Relaxed structures from a DFT study of interstitial N at the (112)[1-10] symmetric tilt grain boundary in C11b MoSi2

They can include metastable forms and reference structures, such as a clean host or a free molecule. Learned potentials proposed many of the starting structures, and made any amorphous part.

A periodic cell (Mo56NSi112), relaxed in r2SCAN with the first 20 atoms held:
169
Lattice="9.056 0 0 4.528 9.0347 0 0 0 28.2001" pbc="T T T"
Mo 1.132 0.516 0
Mo 5.66 0.516 0
Mo 5.66 5.033 0
Mo 10.188 5.033 0
Si 3.396 4.014 1.13
Si 7.924 4.014 1.13
Si 7.924 8.532 1.13
Si 12.452 8.532 1.13
Si 5.66 2.734 1.343
Si 10.188 2.734 1.343
Si 5.66 7.251 1.343
Si 10.188 7.251 1.343
Si 5.66 2.734 26.857
Si 10.188 2.734 26.857
Si 5.66 7.251 26.857
Si 10.188 7.251 26.857
Si 3.396 4.014 27.07
Si 7.924 4.014 27.07
Si 7.924 8.532 27.07
Si 12.452 8.532 27.07
Mo 3.396 1.693 2.203
Mo 7.924 1.693 2.203
Mo 3.396 6.21 2.203
Mo 7.924 6.21 2.203
Si 1.132 0.559 2.74
Si 5.66 0.559 2.74
Si 5.66 5.077 2.74
Si 10.188 5.077 2.74
Si 3.396 3.958 3.553
Si 7.923 3.958 3.553
Si 7.924 8.474 3.553
Si 12.452 8.474 3.553
Mo 5.66 2.823 4.092
Mo 10.188 2.823 4.091
Mo 5.66 7.34 4.092
Mo 10.188 7.34 4.092
Si 3.396 1.704 4.736
Si 7.923 1.704 4.736
Si 3.395 6.222 4.737
Si 7.924 6.222 4.737
Si 1.131 0.552 5.404
Si 5.66 0.554 5.403
Si 5.66 5.07 5.403
Si 10.188 5.071 5.402
Mo 3.395 3.959 6.088
Mo 7.924 3.959 6.089
Mo 7.925 8.476 6.09
Mo 12.45 8.476 6.09
Si 5.659 2.84 6.694
Si 10.187 2.838 6.686
Si 5.659 7.352 6.691
Si 10.187 7.356 6.693
Si 3.397 1.689 7.381
Si 7.921 1.689 7.381
Si 3.396 6.206 7.385
Si 7.923 6.206 7.386
Mo 1.131 0.571 8.014
Mo 5.659 0.577 8.017
Mo 5.659 5.09 8.01
Mo 10.187 5.088 8.02
Si 3.4 3.977 8.679
Si 7.918 3.977 8.679
Si 7.922 8.49 8.676
Si 12.453 8.491 8.676
Si 5.659 2.825 9.348
Si 10.187 2.812 9.289
Si 5.659 7.339 9.344
Si 10.187 7.343 9.339
Mo 3.374 1.718 10.014
Mo 7.944 1.718 10.014
Mo 3.389 6.216 10.013
Mo 7.928 6.216 10.013
Si 1.131 0.583 10.543
Si 5.659 0.572 10.533
Si 5.659 5.085 10.543
Si 10.187 5.079 10.535
Si 3.407 3.965 11.342
Si 7.91 3.965 11.342
Si 7.919 8.481 11.333
Si 12.454 8.481 11.334
Mo 5.659 2.837 11.887
Mo 5.659 7.333 11.876
Mo 10.187 7.381 11.865
Mo 10.186 2.828 12.047
Si 3.446 1.743 12.711
Si 7.872 1.743 12.71
Si 3.404 6.309 12.742
Si 7.913 6.31 12.742
Si 1.131 0.459 12.969
Si 5.658 0.518 12.972
Si 5.659 5.053 12.996
Si 10.186 5.173 12.956
N 10.186 3.056 14.1
Mo 3.167 3.955 14.1
Mo 8.149 3.955 14.1
Mo 7.898 8.546 14.1
Mo 12.474 8.545 14.1
Si 1.131 0.459 15.23
Si 5.658 0.518 15.228
Si 5.659 5.053 15.203
Si 10.186 5.173 15.243
Si 3.446 1.743 15.489
Si 7.872 1.743 15.489
Si 3.404 6.309 15.457
Si 7.913 6.31 15.457
Mo 10.186 2.828 16.152
Mo 5.659 2.837 16.312
Mo 5.659 7.333 16.323
Mo 10.187 7.381 16.334
Si 3.407 3.965 16.857
Si 7.91 3.965 16.857
Si 7.919 8.481 16.866
Si 12.454 8.481 16.866
Si 1.131 0.583 17.656
Si 5.659 0.572 17.666
Si 5.659 5.085 17.657
Si 10.187 5.08 17.664
Mo 3.374 1.718 18.185
Mo 7.944 1.718 18.185
Mo 3.389 6.216 18.186
Mo 7.928 6.216 18.187
Si 5.659 2.825 18.852
Si 10.187 2.812 18.911
Si 5.659 7.339 18.856
Si 10.187 7.343 18.861
Si 3.4 3.977 19.521
Si 7.918 3.977 19.521
Si 7.922 8.49 19.524
Si 12.453 8.491 19.524
Mo 1.131 0.571 20.185
Mo 5.659 0.577 20.183
Mo 5.659 5.09 20.189
Mo 10.187 5.088 20.18
Si 3.397 1.689 20.818
Si 7.921 1.689 20.818
Si 3.396 6.206 20.814
Si 7.923 6.206 20.814
Si 5.66 2.84 21.506
Si 10.187 2.838 21.514
Si 5.66 7.353 21.509
Si 10.188 7.356 21.506
Mo 3.395 3.959 22.111
Mo 7.924 3.959 22.111
Mo 7.925 8.476 22.11
Mo 12.45 8.476 22.11
Si 1.132 0.552 22.795
Si 5.66 0.554 22.797
Si 5.66 5.07 22.796
Si 10.188 5.071 22.797
Si 3.396 1.704 23.463
Si 7.924 1.704 23.464
Si 3.396 6.222 23.463
Si 7.924 6.222 23.463
Mo 5.66 2.823 24.108
Mo 10.188 2.823 24.109
Mo 5.66 7.34 24.108
Mo 10.188 7.34 24.108
Si 3.396 3.958 24.647
Si 7.923 3.958 24.647
Si 7.924 8.474 24.647
Si 12.452 8.474 24.647
Si 1.132 0.559 25.46
Si 5.66 0.559 25.46
Si 5.66 5.077 25.459
Si 10.188 5.077 25.459
Mo 3.396 1.693 25.997
Mo 7.924 1.693 25.997
Mo 3.396 6.21 25.997
Mo 7.924 6.21 25.997

A periodic cell (Mo56NSi112), relaxed in r2SCAN with the first 20 atoms held:
169
Lattice="9.056 0 0 4.528 9.0347 0 0 0 28.2001" pbc="T T T"
Mo 1.132 0.516 0
Mo 5.66 0.516 0
Mo 5.66 5.033 0
Mo 10.188 5.033 0
Si 3.396 4.014 1.13
Si 7.924 4.014 1.13
Si 7.924 8.532 1.13
Si 12.452 8.532 1.13
Si 5.66 2.734 1.343
Si 10.188 2.734 1.343
Si 5.66 7.251 1.343
Si 10.188 7.251 1.343
Si 5.66 2.734 26.857
Si 10.188 2.734 26.857
Si 5.66 7.251 26.857
Si 10.188 7.251 26.857
Si 3.396 4.014 27.07
Si 7.924 4.014 27.07
Si 7.924 8.532 27.07
Si 12.452 8.532 27.07
Mo 3.385 1.691 2.196
Mo 7.913 1.691 2.196
Mo 3.385 6.209 2.195
Mo 7.913 6.208 2.196
Si 1.12 0.554 2.736
Si 5.648 0.555 2.738
Si 5.648 5.072 2.738
Si 10.176 5.072 2.735
Si 3.38 3.952 3.547
Si 7.907 3.952 3.548
Si 7.908 8.47 3.548
Si 12.436 8.47 3.549
Mo 5.643 2.816 4.082
Mo 10.17 2.815 4.078
Mo 5.642 7.333 4.082
Mo 10.171 7.334 4.081
Si 3.377 1.695 4.733
Si 7.903 1.695 4.732
Si 3.376 6.213 4.732
Si 7.904 6.213 4.732
Si 1.109 0.543 5.395
Si 5.637 0.545 5.4
Si 5.637 5.062 5.401
Si 10.164 5.063 5.388
Mo 3.371 3.946 6.07
Mo 7.897 3.946 6.073
Mo 7.898 8.464 6.074
Mo 12.428 8.464 6.08
Si 5.633 2.824 6.691
Si 10.158 2.82 6.679
Si 5.632 7.339 6.688
Si 10.16 7.343 6.687
Si 3.368 1.672 7.382
Si 7.892 1.676 7.379
Si 3.369 6.195 7.382
Si 7.887 6.196 7.377
Mo 1.105 0.55 7.992
Mo 5.625 0.551 8
Mo 5.623 5.071 8
Mo 10.153 5.074 7.976
Si 3.348 3.951 8.643
Si 7.884 3.957 8.671
Si 7.892 8.47 8.671
Si 12.419 8.475 8.676
Si 5.621 2.807 9.346
Si 10.149 2.786 9.305
Si 5.621 7.323 9.341
Si 10.16 7.328 9.343
Mo 3.363 1.689 9.998
Mo 7.864 1.682 9.966
Mo 3.361 6.181 9.999
Mo 7.882 6.215 9.981
Si 1.079 0.532 10.532
Si 5.626 0.555 10.548
Si 5.648 5.079 10.55
Si 10.091 5.082 10.462
Si 3.411 3.95 11.214
Si 7.871 3.95 11.347
Si 12.423 8.454 11.339
Si 7.909 8.468 11.354
Mo 10.073 2.694 11.809
Mo 5.628 2.813 11.9
Mo 5.653 7.342 11.884
Mo 10.167 7.298 11.892
N 2.403 3.982 12.662
Si 3.398 1.735 12.805
Si 7.909 1.767 12.764
Si 7.859 6.307 12.765
Si 10.069 5.026 12.923
Si 3.465 6.365 12.851
Si 1.131 0.512 12.967
Si 5.664 0.462 12.978
Si 5.627 5.015 12.984
Mo 7.942 3.993 14.107
Mo 7.959 8.495 14.128
Mo 12.461 8.541 14.122
Mo 3.62 4.021 14.323
Si 1.169 0.509 15.24
Si 10.283 5.032 15.218
Si 5.683 0.51 15.251
Si 5.789 5.026 15.271
Si 3.444 1.772 15.486
Si 7.96 1.791 15.469
Si 3.452 6.308 15.489
Si 7.994 6.289 15.471
Mo 5.71 2.818 16.343
Mo 10.226 2.832 16.323
Mo 10.238 7.349 16.321
Mo 5.718 7.355 16.337
Si 3.442 3.97 16.897
Si 7.974 3.963 16.867
Si 7.968 8.479 16.868
Si 12.501 8.482 16.871
Si 1.172 0.567 17.671
Si 5.705 0.565 17.676
Si 5.7 5.089 17.686
Si 10.23 5.084 17.664
Mo 3.434 1.7 18.216
Mo 7.963 1.702 18.22
Mo 3.437 6.223 18.239
Mo 7.968 6.22 18.214
Si 5.698 2.82 18.874
Si 10.224 2.822 18.861
Si 5.7 7.342 18.869
Si 10.226 7.338 18.862
Si 3.43 3.972 19.534
Si 7.96 3.973 19.527
Si 7.96 8.487 19.53
Si 12.486 8.49 19.53
Mo 1.166 0.57 20.209
Mo 5.689 0.57 20.209
Mo 5.694 5.086 20.213
Mo 10.22 5.086 20.208
Si 3.425 1.69 20.822
Si 7.955 1.69 20.82
Si 3.426 6.21 20.824
Si 7.956 6.207 20.821
Si 5.687 2.836 21.513
Si 10.215 2.837 21.51
Si 5.687 7.355 21.513
Si 10.214 7.354 21.511
Mo 3.421 3.958 22.13
Mo 7.949 3.957 22.128
Mo 7.949 8.475 22.128
Mo 12.477 8.476 22.129
Si 1.154 0.556 22.801
Si 5.682 0.555 22.802
Si 5.683 5.073 22.804
Si 10.21 5.073 22.8
Si 3.415 1.704 23.468
Si 7.943 1.704 23.468
Si 3.415 6.222 23.469
Si 7.944 6.222 23.467
Mo 5.677 2.823 24.122
Mo 10.205 2.823 24.122
Mo 5.677 7.341 24.122
Mo 10.205 7.34 24.121
Si 3.412 3.959 24.652
Si 7.94 3.959 24.651
Si 7.94 8.476 24.652
Si 12.468 8.476 24.652
Si 1.143 0.56 25.461
Si 5.671 0.559 25.461
Si 5.671 5.077 25.461
Si 10.199 5.077 25.46
Mo 3.407 1.694 26.007
Mo 7.935 1.694 26.007
Mo 3.407 6.211 26.007
Mo 7.935 6.211 26.007

A periodic cell (Mo56NSi112), relaxed in r2SCAN with the first 20 atoms held:
169
Lattice="9.056 0 0 4.528 9.0347 0 0 0 28.2001" pbc="T T T"
Mo 1.132 0.516 0
Mo 5.66 0.516 0
Mo 5.66 5.033 0
Mo 10.188 5.033 0
Si 3.396 4.014 1.13
Si 7.924 4.014 1.13
Si 7.924 8.532 1.13
Si 12.452 8.532 1.13
Si 5.66 2.734 1.343
Si 10.188 2.734 1.343
Si 5.66 7.251 1.343
Si 10.188 7.251 1.343
Si 5.66 2.734 26.857
Si 10.188 2.734 26.857
Si 5.66 7.251 26.857
Si 10.188 7.251 26.857
Si 3.396 4.014 27.07
Si 7.924 4.014 27.07
Si 7.924 8.532 27.07
Si 12.452 8.532 27.07
Mo 3.396 1.692 2.202
Mo 7.924 1.692 2.202
Mo 3.396 6.21 2.202
Mo 7.924 6.21 2.202
Si 1.132 0.559 2.744
Si 5.66 0.559 2.743
Si 5.66 5.076 2.744
Si 10.188 5.076 2.744
Si 3.396 3.957 3.555
Si 7.924 3.956 3.555
Si 7.923 8.474 3.555
Si 12.452 8.474 3.555
Mo 5.66 2.822 4.092
Mo 10.188 2.822 4.093
Mo 5.66 7.339 4.091
Mo 10.188 7.339 4.091
Si 3.395 1.702 4.74
Si 7.924 1.702 4.741
Si 3.396 6.22 4.741
Si 7.924 6.22 4.74
Si 1.132 0.552 5.41
Si 5.66 0.552 5.406
Si 5.659 5.07 5.408
Si 10.188 5.069 5.409
Mo 3.395 3.957 6.09
Mo 7.924 3.957 6.091
Mo 7.923 8.474 6.088
Mo 12.452 8.473 6.089
Si 5.659 2.834 6.696
Si 10.188 2.834 6.7
Si 5.66 7.352 6.698
Si 10.188 7.353 6.696
Si 3.396 1.688 7.39
Si 7.924 1.687 7.396
Si 3.396 6.204 7.391
Si 7.923 6.204 7.388
Mo 1.13 0.566 8.017
Mo 5.661 0.567 8.008
Mo 5.659 5.087 8.013
Mo 10.187 5.087 8.02
Si 3.395 3.967 8.685
Si 7.922 3.967 8.684
Si 7.927 8.489 8.687
Si 12.455 8.489 8.685
Si 5.663 2.823 9.346
Si 5.662 7.333 9.341
Si 10.188 7.334 9.333
Si 10.181 2.815 9.362
Mo 3.39 1.703 9.997
Mo 7.924 1.696 10.016
Mo 3.409 6.228 10.018
Mo 7.913 6.223 10.012
Si 1.18 0.554 10.545
Si 5.646 0.561 10.526
Si 5.653 5.094 10.547
Si 10.187 5.079 10.545
Si 7.918 3.962 11.339
Si 12.42 8.469 11.343
Si 3.375 3.956 11.356
Si 7.936 8.489 11.355
Mo 5.63 2.844 11.876
Mo 10.174 2.802 11.914
Mo 10.183 7.326 11.865
Mo 5.698 7.334 11.951
Si 7.984 6.252 12.71
Si 3.389 1.754 12.756
Si 7.772 1.84 12.768
Si 3.37 6.311 12.763
Si 0.716 0.536 12.914
Si 5.626 0.513 12.941
Si 5.643 5.019 12.971
Si 10.207 5.012 12.971
Mo 3.391 4.002 14.1
Mo 7.902 4.01 14.1
Mo 8.167 8.431 14.1
N 6.14 8.555 14.1
Mo 12.19 8.598 14.1
Si 5.643 5.02 15.229
Si 10.206 5.012 15.229
Si 0.716 0.536 15.286
Si 5.625 0.513 15.258
Si 3.388 1.754 15.444
Si 7.772 1.84 15.432
Si 3.37 6.311 15.437
Si 7.984 6.252 15.489
Mo 5.698 7.334 16.249
Mo 5.63 2.844 16.324
Mo 10.174 2.802 16.285
Mo 10.183 7.326 16.335
Si 3.374 3.956 16.843
Si 7.936 8.489 16.845
Si 7.919 3.962 16.861
Si 12.42 8.469 16.858
Si 1.18 0.554 17.655
Si 5.646 0.561 17.673
Si 5.653 5.094 17.653
Si 10.187 5.079 17.655
Mo 3.391 1.703 18.203
Mo 7.924 1.696 18.184
Mo 3.409 6.228 18.182
Mo 7.914 6.223 18.188
Si 10.181 2.815 18.838
Si 5.662 2.823 18.854
Si 5.662 7.333 18.859
Si 10.189 7.334 18.867
Si 3.395 3.967 19.515
Si 7.922 3.967 19.516
Si 7.927 8.489 19.514
Si 12.455 8.489 19.515
Mo 1.13 0.566 20.183
Mo 5.661 0.567 20.192
Mo 5.659 5.087 20.187
Mo 10.187 5.087 20.18
Si 3.396 1.688 20.81
Si 7.924 1.687 20.804
Si 3.396 6.204 20.809
Si 7.923 6.204 20.812
Si 5.659 2.834 21.504
Si 10.188 2.834 21.5
Si 5.66 7.352 21.502
Si 10.188 7.353 21.503
Mo 3.395 3.957 22.11
Mo 7.924 3.957 22.109
Mo 7.923 8.474 22.112
Mo 12.452 8.473 22.111
Si 1.132 0.552 22.791
Si 5.66 0.552 22.794
Si 5.66 5.07 22.792
Si 10.188 5.069 22.791
Si 3.395 1.702 23.46
Si 7.924 1.702 23.459
Si 3.396 6.22 23.459
Si 7.924 6.22 23.46
Mo 5.66 2.822 24.108
Mo 10.188 2.822 24.107
Mo 5.66 7.339 24.108
Mo 10.188 7.339 24.109
Si 3.396 3.957 24.645
Si 7.924 3.956 24.645
Si 7.924 8.474 24.645
Si 12.452 8.474 24.645
Si 1.132 0.559 25.456
Si 5.66 0.559 25.457
Si 5.66 5.076 25.456
Si 10.188 5.076 25.456
Mo 3.396 1.692 25.998
Mo 7.924 1.692 25.998
Mo 3.396 6.21 25.998
Mo 7.924 6.21 25.998

A periodic cell (Mo56NSi112), relaxed in r2SCAN with the first 20 atoms held:
169
Lattice="9.056 0 0 4.528 9.0347 0 0 0 28.2001" pbc="T T T"
Mo 1.132 0.516 0
Mo 5.66 0.516 0
Mo 5.66 5.033 0
Mo 10.188 5.033 0
Si 3.396 4.014 1.13
Si 7.924 4.014 1.13
Si 7.924 8.532 1.13
Si 12.452 8.532 1.13
Si 5.66 2.734 1.343
Si 10.188 2.734 1.343
Si 5.66 7.251 1.343
Si 10.188 7.251 1.343
Si 5.66 2.734 26.857
Si 10.188 2.734 26.857
Si 5.66 7.251 26.857
Si 10.188 7.251 26.857
Si 3.396 4.014 27.07
Si 7.924 4.014 27.07
Si 7.924 8.532 27.07
Si 12.452 8.532 27.07
Mo 3.383 1.688 2.2
Mo 7.911 1.688 2.199
Mo 3.383 6.205 2.199
Mo 7.911 6.205 2.199
Si 1.119 0.55 2.737
Si 5.647 0.55 2.739
Si 5.646 5.067 2.739
Si 10.175 5.068 2.739
Si 3.378 3.945 3.552
Si 7.905 3.946 3.55
Si 7.906 8.463 3.551
Si 12.433 8.463 3.55
Mo 5.64 2.808 4.085
Mo 10.169 2.808 4.084
Mo 5.639 7.325 4.083
Mo 10.169 7.325 4.085
Si 3.374 1.686 4.737
Si 7.901 1.687 4.735
Si 3.373 6.203 4.736
Si 7.902 6.204 4.736
Si 1.107 0.533 5.395
Si 5.633 0.533 5.404
Si 5.634 5.049 5.401
Si 10.161 5.051 5.403
Mo 3.367 3.932 6.084
Mo 7.895 3.934 6.078
Mo 7.895 8.451 6.079
Mo 12.424 8.452 6.078
Si 5.629 2.808 6.693
Si 10.156 2.812 6.69
Si 5.631 7.326 6.686
Si 10.156 7.328 6.693
Si 3.363 1.657 7.387
Si 7.885 1.664 7.385
Si 3.36 6.174 7.386
Si 7.892 6.179 7.387
Mo 1.102 0.538 7.993
Mo 5.615 0.538 8.004
Mo 5.622 5.051 7.998
Mo 10.153 5.053 8.001
Si 3.357 3.93 8.683
Si 7.882 3.938 8.672
Si 7.891 8.457 8.681
Si 12.414 8.453 8.657
Si 5.625 2.785 9.344
Si 10.135 2.792 9.336
Si 5.62 7.289 9.322
Si 10.147 7.299 9.345
Mo 3.351 1.67 10.043
Mo 7.873 1.656 9.972
Mo 3.35 6.172 9.988
Mo 7.887 6.189 9.988
Si 1.135 0.52 10.477
Si 5.613 0.532 10.541
Si 5.611 5.045 10.534
Si 10.134 5.036 10.546
Si 12.356 8.387 11.247
Si 7.889 3.947 11.314
Si 3.326 3.929 11.395
Si 7.9 8.425 11.367
Mo 5.613 7.256 11.843
Mo 5.639 2.81 11.882
Mo 10.062 2.784 11.86
Mo 10.166 7.3 11.897
Si 0.595 0.385 12.728
Si 3.443 1.774 12.822
Si 7.782 1.832 12.787
Si 3.371 6.268 12.778
Si 7.896 6.297 12.768
Si 5.627 0.455 12.971
Si 5.669 4.989 12.968
Si 10.177 4.969 12.978
N 1.923 1.085 13.546
Mo 7.94 4.009 14.106
Mo 8.027 8.526 14.092
Mo 12.398 8.521 14.124
Mo 3.512 4.037 14.157
Si 1.156 0.628 15.119
Si 10.273 5.041 15.236
Si 5.698 5.054 15.241
Si 5.703 0.529 15.252
Si 7.967 6.329 15.447
Si 7.969 1.804 15.485
Si 3.443 6.324 15.466
Si 3.518 1.831 15.587
Mo 5.725 2.862 16.341
Mo 10.239 2.862 16.343
Mo 5.708 7.402 16.282
Mo 10.223 7.366 16.312
Si 3.445 4.005 16.879
Si 7.982 4.001 16.856
Si 7.96 8.511 16.862
Si 12.495 8.506 16.851
Si 1.183 0.594 17.637
Si 5.708 0.588 17.677
Si 5.71 5.127 17.661
Si 10.226 5.112 17.671
Mo 3.444 1.728 18.224
Mo 7.969 1.724 18.203
Mo 3.441 6.25 18.206
Mo 7.962 6.247 18.204
Si 5.698 7.37 18.841
Si 10.226 2.841 18.866
Si 5.709 2.851 18.867
Si 10.226 7.361 18.856
Si 3.436 3.996 19.528
Si 7.961 3.995 19.521
Si 7.96 8.511 19.522
Si 12.492 8.513 19.518
Mo 1.167 0.588 20.195
Mo 5.696 0.588 20.202
Mo 5.695 5.108 20.199
Mo 10.222 5.107 20.2
Si 3.43 1.706 20.823
Si 7.958 1.706 20.814
Si 3.429 6.228 20.813
Si 7.956 6.226 20.812
Si 5.69 2.855 21.507
Si 10.217 2.853 21.506
Si 5.689 7.372 21.502
Si 10.217 7.371 21.506
Mo 3.423 3.973 22.123
Mo 7.951 3.972 22.12
Mo 7.951 8.489 22.121
Mo 12.479 8.49 22.121
Si 1.156 0.567 22.793
Si 5.685 0.567 22.797
Si 5.685 5.086 22.795
Si 10.212 5.085 22.797
Si 3.417 1.715 23.465
Si 7.946 1.715 23.463
Si 3.418 6.233 23.464
Si 7.945 6.232 23.463
Mo 5.679 2.832 24.116
Mo 10.206 2.832 24.116
Mo 5.679 7.349 24.115
Mo 10.206 7.349 24.116
Si 3.414 3.967 24.649
Si 7.941 3.966 24.648
Si 7.941 8.483 24.649
Si 12.47 8.483 24.648
Si 1.145 0.565 25.457
Si 5.673 0.565 25.458
Si 5.673 5.083 25.457
Si 10.201 5.082 25.458
Mo 3.408 1.697 26.004
Mo 7.936 1.697 26.003
Mo 3.408 6.214 26.004
Mo 7.936 6.214 26.004

A periodic cell (Mo56NSi112), relaxed in r2SCAN with the first 20 atoms held:
169
Lattice="9.056 0 0 4.528 9.0347 0 0 0 28.2001" pbc="T T T"
Mo 1.132 0.516 0
Mo 5.66 0.516 0
Mo 5.66 5.033 0
Mo 10.188 5.033 0
Si 3.396 4.014 1.13
Si 7.924 4.014 1.13
Si 7.924 8.532 1.13
Si 12.452 8.532 1.13
Si 5.66 2.734 1.343
Si 10.188 2.734 1.343
Si 5.66 7.251 1.343
Si 10.188 7.251 1.343
Si 5.66 2.734 26.857
Si 10.188 2.734 26.857
Si 5.66 7.251 26.857
Si 10.188 7.251 26.857
Si 3.396 4.014 27.07
Si 7.924 4.014 27.07
Si 7.924 8.532 27.07
Si 12.452 8.532 27.07
Mo 3.385 1.694 2.193
Mo 7.913 1.694 2.193
Mo 3.385 6.211 2.193
Mo 7.913 6.211 2.193
Si 1.12 0.559 2.739
Si 5.648 0.56 2.739
Si 5.648 5.077 2.74
Si 10.176 5.077 2.739
Si 3.38 3.959 3.548
Si 7.908 3.959 3.549
Si 7.908 8.476 3.548
Si 12.436 8.476 3.548
Mo 5.643 2.823 4.079
Mo 10.171 2.823 4.078
Mo 5.643 7.34 4.079
Mo 10.171 7.34 4.078
Si 3.376 1.704 4.732
Si 7.904 1.704 4.732
Si 3.376 6.221 4.731
Si 7.904 6.221 4.733
Si 1.109 0.555 5.398
Si 5.637 0.556 5.399
Si 5.637 5.072 5.399
Si 10.165 5.073 5.396
Mo 3.371 3.958 6.07
Mo 7.899 3.957 6.072
Mo 7.899 8.475 6.072
Mo 12.427 8.476 6.071
Si 5.633 2.837 6.69
Si 10.161 2.836 6.687
Si 5.633 7.354 6.689
Si 10.16 7.355 6.687
Si 3.366 1.69 7.378
Si 7.893 1.69 7.38
Si 3.366 6.21 7.376
Si 7.892 6.207 7.38
Mo 1.103 0.57 7.991
Mo 5.626 0.57 7.991
Mo 5.628 5.086 7.992
Mo 10.153 5.086 7.987
Si 3.361 3.972 8.666
Si 7.888 3.973 8.672
Si 7.888 8.487 8.67
Si 12.417 8.49 8.67
Si 5.623 2.822 9.339
Si 10.15 2.82 9.326
Si 5.621 7.338 9.338
Si 10.148 7.342 9.332
Mo 3.357 1.7 9.984
Mo 7.884 1.702 9.981
Mo 3.354 6.223 9.961
Mo 7.879 6.22 9.986
Si 1.087 0.565 10.524
Si 5.62 0.567 10.53
Si 5.618 5.084 10.536
Si 10.147 5.089 10.514
Si 3.349 3.97 11.303
Si 7.873 3.963 11.333
Si 7.879 8.479 11.332
Si 12.401 8.482 11.329
Mo 5.621 2.832 11.877
Mo 10.137 2.818 11.857
Mo 5.609 7.349 11.879
Mo 10.13 7.355 11.863
Si 3.347 1.772 12.715
Si 7.887 1.791 12.731
Si 3.34 6.308 12.71
Si 7.852 6.289 12.729
Si 1.108 0.51 12.949
Si 10.057 5.027 12.929
Si 5.621 0.509 12.961
Si 5.564 5.033 12.981
Mo 3.17 4.021 13.878
Mo 7.903 3.993 14.094
Mo 7.886 8.495 14.072
Mo 12.44 8.541 14.078
Si 1.126 0.462 15.223
Si 5.66 0.512 15.234
Si 10.219 5.015 15.216
Si 5.775 5.026 15.277
Si 3.325 6.365 15.349
Si 3.393 1.735 15.394
Si 7.938 1.766 15.436
Si 7.987 6.306 15.435
N 4.387 3.979 15.538
Mo 10.218 2.812 16.3
Mo 5.679 7.297 16.308
Mo 10.193 7.342 16.316
Mo 5.774 2.694 16.392
Si 7.937 8.468 16.846
Si 7.976 3.95 16.854
Si 12.479 8.454 16.861
Si 3.379 3.95 16.987
Si 5.712 0.532 17.669
Si 1.165 0.554 17.652
Si 5.756 5.081 17.738
Si 10.199 5.078 17.65
Mo 3.428 1.688 18.202
Mo 7.983 1.682 18.234
Mo 3.43 6.181 18.201
Mo 7.965 6.215 18.219
Si 5.698 2.786 18.895
Si 10.226 2.807 18.855
Si 5.687 7.328 18.857
Si 10.226 7.322 18.859
Si 7.963 3.956 19.529
Si 7.955 8.469 19.529
Si 12.484 8.474 19.524
Si 3.443 3.95 19.557
Mo 1.166 0.551 20.2
Mo 5.686 0.55 20.209
Mo 5.694 5.073 20.224
Mo 10.224 5.071 20.2
Si 3.423 1.672 20.818
Si 7.955 1.676 20.822
Si 3.422 6.195 20.818
Si 7.96 6.195 20.823
Si 5.689 2.82 21.521
Si 10.215 2.824 21.509
Si 5.687 7.342 21.513
Si 10.215 7.338 21.512
Mo 3.421 3.946 22.13
Mo 7.95 3.946 22.127
Mo 7.95 8.464 22.126
Mo 12.476 8.463 22.121
Si 1.154 0.545 22.8
Si 5.682 0.543 22.805
Si 5.684 5.062 22.812
Si 10.211 5.061 22.8
Si 3.415 1.695 23.467
Si 7.944 1.695 23.468
Si 3.415 6.212 23.468
Si 7.944 6.213 23.468
Mo 5.677 2.815 24.122
Mo 10.205 2.816 24.118
Mo 5.676 7.334 24.119
Mo 10.206 7.333 24.118
Si 3.412 3.952 24.653
Si 7.941 3.952 24.652
Si 7.94 8.47 24.652
Si 12.467 8.47 24.651
Si 1.143 0.555 25.462
Si 5.672 0.554 25.464
Si 5.671 5.072 25.465
Si 10.2 5.072 25.462
Mo 3.407 1.691 26.004
Mo 7.935 1.691 26.004
Mo 3.407 6.209 26.005
Mo 7.935 6.208 26.004
